Relaxed structures from a DFT study of the aqueous cleavage of the Si-H bond of Si(SiH3)3-H (a cluster model of silicon) by H2F3⁻; 3 further explicit waters

They can include metastable forms and fragments. Learned potentials proposed many of the starting structures.

The reactants' complex (3 F, 18 H, 3 O and 4 Si atoms, charge -1, singlet), relaxed in B3LYP-D4 in a continuum of water:
28
pbc="F F F"
Si -0.551 0.777 1.973
Si 0.165 -1.458 2.018
Si -1.54 -2.83 1.17
Si 2.159 -1.893 0.86
H 0.387 -1.829 3.447
F 3.773 0.897 -1.742
F -1.526 3.581 -1.594
F 0.638 3.552 -0.868
O -0.252 -0.378 -2.083
O 1.586 1.091 -0.742
O -2.521 1.146 -1.959
H -1.16 1.123 0.667
H 0.559 1.719 2.266
H -1.592 0.949 3.024
H -1.193 -4.269 1.313
H -2.828 -2.584 1.873
H -1.738 -2.541 -0.276
H 2.637 -3.251 1.241
H 3.222 -0.916 1.213
H 1.948 -1.879 -0.608
H -1.1 0.132 -2.03
H -0.447 3.572 -1.231
H -2.18 2.062 -1.8
H -0.44 -1.225 -1.65
H 2.842 0.981 -1.33
H 1.239 2.019 -0.782
H -3.005 0.919 -1.15
H 0.917 0.533 -1.219

The products' complex (3 F, 18 H, 3 O and 4 Si atoms, charge -1, singlet), relaxed in B3LYP-D4 in a continuum of water:
28
pbc="F F F"
Si -1.253 1.777 2.075
Si 0.373 2.077 0.405
Si 2.577 1.776 1.164
Si -0.105 1.113 -1.681
H -4.416 -0.181 -0.398
F 0.305 3.73 0.096
F -1.165 -3.287 -1.751
F 1.069 -3.236 -2.217
O 2.432 -1.911 -0.365
O -1.796 -1.951 0.459
O 0.474 -0.467 0.914
H -0.627 1.34 3.351
H -2.266 0.766 1.68
H -1.964 3.061 2.333
H 3.331 0.846 0.282
H 3.296 3.08 1.171
H 2.603 1.231 2.547
H 1.021 0.265 -2.15
H -1.333 0.281 -1.626
H -0.326 2.179 -2.7
H -0.05 -3.263 -1.988
H -0.353 -0.988 0.762
H 1.962 -2.393 -1.089
H 2.986 -1.254 -0.814
H -1.602 -2.445 -0.375
H -2.505 -1.333 0.224
H -3.851 0.171 -0.769
H 1.184 -0.984 0.461

An intermediate (3 F, 18 H, 3 O and 4 Si atoms, charge -1, singlet), relaxed in B3LYP-D4 in a continuum of water:
28
pbc="F F F"
Si 1.581 0.108 3.681
Si -0.099 -0.792 2.114
Si 1.433 -0.694 0.346
Si -1.504 1.044 2.482
H -0.235 -2.028 2.936
F -1.44 -1.615 0.961
F -1.394 -1.736 -3.339
F -1.153 1.727 -1.222
O -2.228 -0.388 -1.145
O 0.909 1.588 -2.95
O 0.778 -0.889 -3.893
H 2.274 1.379 3.283
H 2.709 -0.847 3.952
H 1.04 0.413 5.05
H 0.967 -1.228 -0.963
H 2.675 -1.443 0.698
H 1.844 0.721 0.128
H -0.739 2.309 2.281
H -2.726 1.127 1.634
H -1.967 1.055 3.901
H -1.944 -0.914 -1.926
H -0.448 -1.378 -3.575
H -1.924 -0.894 -0.333
H -1.63 0.775 -1.18
H 0.158 1.695 -2.321
H 0.763 2.252 -3.64
H 0.849 0.051 -3.547
H 1.452 -1.395 -3.41
